Relaxed surfaces of BeSiN2 (Pna21)

Miller indices refer to the conventional cell with roughly a = 5.0 Å, b = 5.7 Å, c = 4.7 Å. A slab's termination, or an adsorbate's site, needn't be the most stable one. Unless it was free, the lattice is the bulk crystal's, which may come from another functional.

A (010) slab (8 Be, 16 N and 8 Si atoms), relaxed in r2SCAN+rVV10:
32
Lattice="4.6678 0 0 0 4.9651 0 0 0 23.7874" pbc="T T F"
N 1.712 2.921 6.926
N 4.015 4.567 6.856
Si 0.076 3.135 7.105
Be 2.448 4.419 7.055
Be 4.653 0.429 8.22
N 1.757 0.405 8.313
Si 2.318 2.038 8.27
N 4.067 2.062 8.26
N 1.772 2.878 9.723
Si 2.327 4.526 9.746
Be 0 2.884 9.77
N 4.075 4.557 9.761
N 1.741 0.379 11.161
Si 4.661 0.408 11.172
N 4.101 2.049 11.191
Be 2.329 2.056 11.174
N 1.741 2.861 12.627
Si 4.661 2.89 12.616
Be 2.329 4.538 12.614
N 4.101 4.532 12.596
Be 0 0.401 14.017
Si 2.327 2.043 14.041
N 4.075 2.074 14.026
N 1.772 0.396 14.064
N 1.757 2.887 15.475
Si 2.318 4.521 15.518
N 4.067 4.544 15.527
Be 4.653 2.911 15.567
Si 0.076 0.653 16.682
Be 2.448 1.936 16.732
N 1.712 0.438 16.861
N 4.015 2.084 16.931

A (100) slab (12 Be, 24 N and 12 Si atoms), relaxed in r2SCAN+rVV10:
48
Lattice="4.6678 0 0 0 5.734 0 0 0 26.9792" pbc="T T F"
N 4.032 0.686 6.898
N 4.06 3.571 6.921
Be 2.484 0.704 7.109
Si 2.44 3.581 7.123
N 1.708 2.139 7.582
Si 4.615 2.071 7.591
Be 4.638 5.058 7.557
N 1.737 5.011 7.693
N 4.111 2.149 9.328
Be 2.365 2.149 9.411
Si 2.337 5.029 9.38
N 4.066 5.028 9.409
N 1.737 0.718 10.152
Si 4.647 0.732 10.172
N 1.766 3.599 10.181
Be 4.655 3.582 10.158
Be 2.334 0.728 11.847
N 4.101 0.746 11.828
Si 2.332 3.589 11.83
N 4.077 3.573 11.861
N 1.743 2.173 12.644
Si 4.662 2.157 12.673
N 1.767 5.009 12.662
Be 4.663 5.025 12.652
N 4.101 2.142 14.318
Be 2.329 2.158 14.328
Si 2.328 5.024 14.306
N 4.077 5.04 14.336
N 1.743 0.706 15.118
Si 4.666 0.722 15.149
Be 0 3.595 15.132
N 1.767 3.613 15.151
Be 2.321 0.715 16.821
N 4.1 0.732 16.798
Si 2.313 3.599 16.807
N 4.071 3.585 16.828
Si 0.003 2.162 17.6
N 1.732 2.161 17.57
Be 0.031 5.016 17.568
N 1.777 5.016 17.651
N 4.071 2.144 19.286
Be 2.304 2.191 19.422
Si 2.281 4.938 19.388
N 4.042 5.006 19.397
Si 0.106 0.714 19.856
Be 0.151 3.571 19.871
N 1.727 0.704 20.058
N 1.698 3.553 20.081

A (120) slab (20 Be, 40 N and 20 Si atoms), relaxed in r2SCAN+rVV10:
80
Lattice="4.6678 0 0 0 11.4668 0 0 0 24.5256" pbc="T T F"
N 1.761 10.034 6.846
N 1.702 1.436 6.893
N 1.728 7.14 6.912
N 1.696 4.285 6.953
Be 0.153 1.451 7.107
Be 0.109 4.27 7.146
Si 0.17 10.077 7.09
Si 0.115 7.173 7.156
Be 2.329 0.041 7.44
Be 2.32 8.64 7.51
N 4.038 8.621 7.535
Si 2.288 2.807 7.618
Si 2.291 5.687 7.647
N 4.045 5.736 7.619
N 4.081 0.007 7.687
N 4.062 2.879 7.716
N 1.774 5.752 9.346
Si 4.66 0.026 9.384
Si 0.006 2.87 9.372
N 1.748 2.868 9.351
Be 0.024 5.713 9.433
N 1.743 8.599 9.393
N 1.714 11.451 9.421
Be 0.025 8.621 9.493
Be 2.306 1.444 10.17
N 4.08 1.444 10.174
Be 2.32 4.282 10.178
N 4.101 4.292 10.196
Si 2.318 7.163 10.179
N 4.079 7.179 10.202
Si 2.301 10.039 10.179
N 4.058 10.057 10.174
N 1.741 7.154 11.825
N 1.755 1.432 11.881
Be 4.658 1.436 11.851
N 1.736 4.276 11.858
Si 4.658 4.304 11.855
Si 4.66 7.17 11.865
N 1.765 10.039 11.851
Be 4.661 10.035 11.855
N 4.089 5.733 12.644
N 4.075 0.011 12.701
Si 2.324 2.861 12.67
N 4.07 2.889 12.668
Be 2.324 5.729 12.675
Be 2.327 8.597 12.67
N 4.099 8.593 12.674
Si 2.326 11.462 12.66
Si 4.652 0.002 14.346
N 1.767 2.873 14.329
Be 4.654 2.883 14.348
Si 4.635 8.592 14.347
N 1.745 11.452 14.324
N 1.746 5.721 14.352
Be 4.639 5.721 14.356
N 1.724 8.575 14.352
Be 2.359 10.011 15.033
Be 2.358 1.451 15.092
Si 2.327 7.138 15.142
N 4.048 7.181 15.105
N 4.077 10.033 15.133
N 4.108 1.412 15.18
Si 2.34 4.295 15.153
N 4.081 4.297 15.175
N 1.728 4.286 16.809
N 1.747 7.158 16.838
N 1.711 1.429 16.907
Si 4.625 1.478 16.878
Si 4.622 4.358 16.908
N 1.704 10.011 16.991
Be 4.654 9.992 17.016
Be 4.663 7.123 17.086
Be 2.443 2.895 17.38
Be 2.487 5.714 17.419
Si 2.504 8.555 17.436
Si 2.449 11.458 17.37
N 4.062 0.025 17.613
N 4.03 2.88 17.573
N 4.036 5.729 17.632
N 4.095 8.597 17.68

A (110) slab (12 Be, 24 N and 12 Si atoms), relaxed in r2SCAN+rVV10 with the first 20 atoms held:
48
Lattice="4.6678 0 0 0 7.5849 0 0 0 24.362" pbc="T T F"
Be 2.333 6.774 9.995
N 4.103 6.78 9.979
N 1.769 3.537 10.613
Be 4.667 3.52 10.618
Be 2.333 1.895 10.935
N 4.103 1.879 10.939
N 1.769 6.221 11.573
Be 4.667 6.227 11.558
Si 2.331 4.598 11.864
N 4.079 4.606 11.897
N 1.745 1.328 12.492
Si 4.665 1.36 12.504
Si 2.331 7.306 12.803
N 4.079 7.338 12.815
N 1.745 4.06 13.41
Si 4.665 4.068 13.442
Be 2.333 2.439 13.749
N 4.103 2.445 13.733
N 1.769 6.787 14.367
Be 4.667 6.771 14.371
N 1.686 0.232 6.983
Be 0.098 0.145 7.07
N 4.027 6.313 7.25
Be 2.439 6.45 7.366
N 1.696 2.961 7.881
Si 2.301 1.374 8.044
N 4.062 1.397 8.135
Be 0.1 2.906 8.08
Si 4.657 5.692 8.67
N 1.736 5.653 8.75
Si 2.322 4.052 9
N 4.071 4.083 9.064
Si 0.005 0.801 9.672
N 1.753 0.815 9.692
Be 2.359 5.188 14.588
N 4.108 5.125 14.725
Be 4.628 1.887 15.32
N 1.709 1.862 15.369
Si 2.31 0.243 15.648
N 4.049 0.298 15.675
Si 2.422 3.049 16.297
Si 4.609 4.602 16.338
N 1.685 4.546 16.393
N 4.04 2.994 16.533
N 1.688 7.223 17.124
Si 0 7.242 17.184
Be 2.404 5.773 17.291
N 3.994 5.703 17.484

A (320) slab (32 Be, 64 N and 32 Si atoms), relaxed in r2SCAN+rVV10 with the first 48 atoms held:
128
Lattice="4.6678 0 0 0 19.8624 0 0 0 25.2049" pbc="T T F"
N 1.745 14.485 11.143
Si 2.331 2.891 11.16
N 4.079 2.892 11.194
N 1.769 4.539 11.181
Be 4.667 4.549 11.167
N 4.103 7.844 11.172
Be 2.333 7.861 11.171
N 1.769 9.533 11.165
Be 4.667 9.517 11.166
Be 2.333 12.829 11.169
N 4.103 12.838 11.155
Si 4.665 14.486 11.177
Si 2.331 17.787 11.16
N 4.079 17.816 11.178
N 1.745 19.424 11.159
Si 4.665 19.452 11.176
Be 2.333 0.415 12.603
N 4.103 0.424 12.589
N 1.745 2.071 12.577
Si 4.665 2.072 12.61
Si 2.331 5.373 12.594
N 4.079 5.402 12.611
N 1.745 7.01 12.592
Si 4.665 7.038 12.61
Si 2.331 10.339 12.593
N 4.079 10.341 12.627
N 1.769 11.987 12.615
Be 4.667 11.997 12.601
Be 2.333 15.309 12.604
N 4.103 15.292 12.605
N 1.769 16.982 12.598
Be 4.667 16.965 12.599
Be 2.333 2.895 14.037
N 4.103 2.878 14.038
N 1.769 4.568 14.032
Be 4.667 4.551 14.033
Be 2.333 7.863 14.036
N 4.103 7.872 14.022
N 1.745 9.519 14.01
Si 4.665 9.521 14.043
Si 2.331 12.822 14.027
N 4.079 12.85 14.045
N 1.745 14.458 14.025
Si 4.665 14.487 14.043
Si 2.331 17.788 14.027
N 1.769 19.436 14.048
Be 4.667 19.445 14.034
N 4.079 17.789 14.06
N 4.045 0.44 6.945
N 1.677 2.02 6.941
N 4.028 5.448 6.94
Be 0.099 6.875 7.041
N 1.685 6.993 6.961
Si 2.413 0.543 7.109
Be 0.072 1.918 7.14
Be 2.446 5.587 7.074
Si 4.646 4.588 8.224
Si 2.297 7.901 8.227
N 1.709 19.343 8.207
Si 2.32 2.93 8.268
N 4.066 2.922 8.295
N 1.73 4.528 8.285
N 4.059 7.898 8.334
N 4.025 17.759 8.346
Si 4.618 19.295 8.259
N 1.692 9.49 8.374
N 4.026 12.9 8.383
N 1.692 14.45 8.368
Be 2.433 13.021 8.505
Be 0.1 14.332 8.474
Be 2.465 17.853 8.524
Be 0.097 9.392 8.563
Be 4.66 16.931 9.619
N 4.123 0.394 9.73
Be 0.002 2.049 9.722
N 1.779 2.086 9.736
Be 2.339 5.408 9.717
N 4.109 5.368 9.746
Si 0.003 7.017 9.726
N 1.752 7.04 9.743
Si 2.32 10.351 9.676
N 4.069 10.367 9.748
N 1.735 11.972 9.731
Si 4.655 12.024 9.664
Si 2.321 15.306 9.658
Be 2.368 0.432 9.789
N 4.067 15.316 9.775
N 1.753 16.961 9.761
Be 2.359 10.415 15.384
Be 2.336 15.332 15.38
Si 2.291 0.35 15.542
N 4.051 0.417 15.504
N 1.719 2.031 15.484
Si 4.641 2.016 15.474
Si 2.301 5.361 15.47
N 1.715 7 15.524
Be 4.638 7.057 15.479
N 4.109 10.317 15.502
N 1.771 12.019 15.487
Be 4.667 12.004 15.453
N 4.091 15.313 15.477
N 1.742 16.938 15.45
Si 0 16.961 15.451
N 4.043 5.426 15.554
Be 2.391 2.976 16.654
Si 0.065 4.366 16.671
Si 2.431 8.001 16.653
Be 0.139 19.328 16.667
N 1.702 4.495 16.844
N 3.998 2.903 16.851
N 4.048 7.89 16.881
Si 2.315 12.814 16.942
Be 4.648 14.468 16.917
N 4.076 17.81 16.914
N 1.693 19.435 16.888
N 1.69 9.443 17.035
Si 4.614 9.515 16.994
N 4.056 12.852 16.971
N 1.718 14.445 16.962
Be 2.315 17.948 16.968
Si 2.416 15.504 18.056
Be 2.412 10.479 18.154
N 4.001 10.367 18.328
Si 0.005 11.944 18.343
N 1.694 11.925 18.267
N 4.037 15.372 18.332
Si 0.033 16.941 18.259
N 1.7 16.958 18.357

A (210) slab (20 Be, 40 N and 20 Si atoms), relaxed in r2SCAN+rVV10 with the first 32 atoms held:
80
Lattice="4.6678 0 0 0 12.4966 0 0 0 24.7486" pbc="T T F"
Be 2.333 4.767 10.288
N 4.103 4.751 10.287
N 1.769 6.43 10.474
Be 4.667 6.413 10.473
N 4.103 9.714 10.844
Be 2.333 9.703 10.857
N 1.745 11.351 11.021
Si 4.665 11.349 11.054
Si 2.331 2.133 11.416
N 4.079 2.159 11.437
N 1.745 3.759 11.602
Si 4.665 3.785 11.623
Si 2.331 7.066 11.986
N 4.079 7.064 12.019
N 1.769 8.701 12.196
Be 4.667 8.712 12.183
Be 2.333 12.002 12.566
N 4.103 11.985 12.565
N 1.769 1.168 12.752
Be 4.667 1.151 12.752
Be 2.333 4.441 13.135
N 4.103 4.452 13.122
N 1.745 6.089 13.299
Si 4.665 6.087 13.332
Si 2.331 9.368 13.695
N 4.079 9.394 13.716
N 1.745 10.994 13.881
Si 4.665 11.02 13.902
Si 2.331 1.804 14.264
N 4.079 1.802 14.297
N 1.769 3.439 14.474
Be 4.667 3.45 14.461
Si 2.361 0.148 6.904
N 4.037 0.163 6.855
N 1.712 1.738 7.051
Si 0.093 1.563 7.319
N 4.04 5.151 7.504
Si 2.403 5.253 7.686
N 1.667 6.727 7.679
Be 0.06 6.63 7.867
N 4.027 10.036 8.023
Be 4.654 11.519 8.107
N 1.745 11.656 8.182
Be 2.473 10.118 8.254
Be 2.323 2.441 8.548
N 4.057 2.502 8.52
N 1.713 4.067 8.669
Si 4.636 4.112 8.758
Si 2.309 7.449 9.145
N 4.055 7.436 9.14
N 1.718 9.042 9.303
Si 4.626 9.111 9.271
Si 2.335 12.327 9.727
N 4.076 12.356 9.74
N 1.759 1.475 9.895
Be 0.004 1.438 9.999
N 4.112 6.718 14.841
Be 2.334 6.754 14.858
Be 0.033 8.37 14.975
N 1.788 8.401 15.039
N 4.084 11.677 15.386
Be 2.324 11.692 15.527
N 1.731 0.817 15.56
Si 4.653 0.812 15.677
N 4.059 4.124 16.008
Si 2.308 4.053 16.059
N 1.728 5.719 16.179
Si 4.65 5.711 16.205
Be 0.128 10.65 16.512
Si 2.282 9.186 16.61
N 4.04 9.133 16.658
N 1.689 10.723 16.699
Be 2.429 1.638 16.969
N 4.022 1.503 17.062
Be 0.105 2.928 17.1
N 1.692 3.052 17.243
Be 2.402 6.588 17.437
N 4.007 6.466 17.626
Si 0.076 7.952 17.625
N 1.708 8.035 17.8

A (210) slab (40 Be, 80 N and 40 Si atoms), relaxed in r2SCAN+rVV10:
160
Lattice="4.6678 0 0 0 24.9932 0 0 0 25.318" pbc="T T F"
N 4.033 0.169 6.775
N 1.696 1.733 6.971
Si 2.415 0.232 7.063
Si 0.077 1.581 7.263
N 4.039 5.186 7.477
N 4.04 17.586 7.514
Si 2.405 5.297 7.681
N 1.665 6.761 7.691
Si 2.408 17.663 7.695
N 1.676 19.16 7.684
Be 0.059 6.679 7.866
Be 0.071 19.019 7.883
N 4.037 10.084 8.039
N 4.036 22.532 8.019
Be 4.65 23.996 8.129
N 1.742 24.142 8.149
Be 2.465 10.285 8.207
Be 2.484 22.567 8.248
Be 0.116 11.501 8.345
N 1.695 11.683 8.257
Be 2.324 2.492 8.548
N 4.052 2.517 8.456
N 1.708 4.071 8.611
N 4.019 14.902 8.633
Si 4.641 4.144 8.712
Si 4.611 16.431 8.714
N 1.701 16.493 8.661
Be 2.462 14.973 8.825
Si 2.319 7.508 9.142
Si 2.318 19.892 9.114
N 4.064 19.908 9.128
N 4.061 7.457 9.156
Si 4.639 21.555 9.242
N 1.724 9.068 9.349
Si 4.639 9.155 9.26
N 1.73 21.509 9.285
Si 2.312 12.338 9.645
Si 2.335 24.818 9.729
N 4.076 24.839 9.705
N 4.062 12.332 9.78
Be 4.661 13.939 9.796
N 1.763 1.473 9.862
Be 0.012 1.427 9.977
N 1.747 13.969 9.963
N 4.111 4.747 10.243
N 4.121 17.233 10.275
Be 2.365 4.829 10.374
Be 2.368 17.26 10.359
N 1.779 6.45 10.471
Be 0.003 6.464 10.477
Be 0.001 18.871 10.483
N 1.78 18.92 10.47
N 4.107 22.179 10.817
N 4.113 9.71 10.882
Be 2.342 9.764 10.868
Be 2.341 22.163 10.862
N 1.732 23.829 10.968
Si 4.65 23.803 11.033
Si 0.002 11.363 11.06
N 1.752 11.383 11.088
Si 2.333 2.135 11.407
N 4.079 2.171 11.373
Si 2.334 14.616 11.442
N 1.75 3.766 11.547
N 4.067 14.653 11.525
Si 0.004 3.787 11.603
N 1.749 16.257 11.618
Si 4.66 16.267 11.62
Si 2.338 7.085 11.996
N 4.087 7.064 12.019
Si 2.34 19.561 11.986
N 4.088 19.552 12.012
Be 0.008 8.729 12.149
N 1.772 8.704 12.234
Be 0.006 21.201 12.166
N 1.777 21.19 12.182
N 4.093 24.477 12.513
Be 2.332 12.022 12.557
N 4.1 11.984 12.615
Be 2.333 24.497 12.565
N 1.766 1.169 12.703
Be 4.666 1.131 12.76
Be 4.667 13.649 12.753
N 1.759 13.669 12.805
N 4.106 4.448 13.084
N 4.111 16.956 13.136
Be 2.342 4.424 13.169
Be 2.34 16.945 13.152
Si 0.004 6.068 13.322
N 1.753 6.089 13.299
Si 0.006 18.585 13.332
N 1.754 18.594 13.306
Si 2.338 9.366 13.715
Si 2.326 21.879 13.698
N 4.083 21.889 13.699
N 4.084 9.387 13.771
N 1.733 23.493 13.793
N 1.745 10.982 13.945
Si 4.667 11.018 13.911
Si 0 23.53 13.876
N 4.085 1.77 14.23
Si 2.336 1.79 14.258
Si 2.316 14.343 14.285
N 4.066 14.317 14.35
Be 0.008 3.389 14.45
N 1.779 3.443 14.436
Be 0.007 15.983 14.456
N 1.773 15.967 14.501
Be 2.337 6.689 14.841
N 4.113 6.703 14.847
N 4.114 19.226 14.847
Be 2.335 19.275 14.835
Be 0.031 8.324 14.944
Be 0.035 20.886 14.959
N 1.787 20.913 15.043
N 1.777 8.406 15.075
Be 2.346 11.725 15.341
N 4.081 24.177 15.355
N 1.729 0.82 15.538
N 4.097 11.68 15.456
Be 2.328 24.208 15.522
Si 0.001 13.328 15.588
N 1.742 13.307 15.613
Si 4.646 0.815 15.673
N 4.058 4.085 15.969
N 4.063 16.637 16.033
Si 2.305 3.998 16.058
Si 2.305 16.591 16.076
Si 4.653 5.645 16.176
N 1.727 5.696 16.162
N 1.73 18.238 16.19
Si 4.652 18.254 16.204
Be 0.128 23.173 16.493
Si 2.307 9.008 16.606
Si 2.277 21.715 16.604
N 4.042 9.082 16.707
N 4.035 21.653 16.657
N 1.685 23.244 16.685
Be 4.658 10.661 16.77
N 1.718 10.636 16.862
Be 2.45 1.652 16.973
N 4.029 1.47 17.061
Be 0.131 2.868 17.111
Be 0.15 15.579 17.07
N 4.075 14.004 17.169
Be 2.316 14.15 17.189
N 1.703 3.069 17.279
N 1.702 15.614 17.299
Be 2.405 19.127 17.435
Be 2.393 6.473 17.452
N 3.999 6.392 17.627
Si 0.071 7.856 17.637
N 4.01 18.986 17.634
Si 0.074 20.483 17.623
N 1.705 7.966 17.841
N 1.706 20.56 17.804
Si 2.411 11.572 18.055
N 4.03 11.419 18.347
Si 0.081 12.921 18.255
N 1.699 12.984 18.543
